Relaxed crystal structures

La4As3Te (Pm-3m), relaxed in r2SCAN:
{"group": "Pm-3m", "cell": {"a": 6.272}, "sites": [["Te", "1a", 0, 0, 0], ["As", "3c", 0, 0.5, 0.5], ["La", "1b", 0.5, 0.5, 0.5], ["La", "3d", 0.5, 0, 0]]}

La4As3Te (R-3m), relaxed in r2SCAN:
{"group": "R-3m", "cell": {"a": 4.42, "c": 43.777}, "sites": [["Te", "3a", 0, 0, 0], ["La", "6c", 0, 0, 0.1271], ["As", "6c", 0, 0, 0.2482], ["La", "6c", 0, 0, 0.3814], ["As", "3b", 0, 0, 0.5]]}

La3ThAs4 (Pm-3m), relaxed in r2SCAN:
{"group": "Pm-3m", "cell": {"a": 6.138}, "sites": [["Th", "1a", 0, 0, 0], ["La", "3c", 0, 0.5, 0.5], ["As", "1b", 0.5, 0.5, 0.5], ["As", "3d", 0.5, 0, 0]]}

La4As3Te (Cmmm), relaxed in r2SCAN:
{"group": "Cmmm", "cell": {"a": 12.532, "b": 8.895, "c": 4.422}, "sites": [["Te", "2a", 0, 0, 0], ["As", "2b", 0.5, 0, 0], ["As", "4f", 0.25, 0.25, 0.5], ["La", "4g", 0.2571, 0, 0], ["La", "4j", 0, 0.2653, 0.5]]}
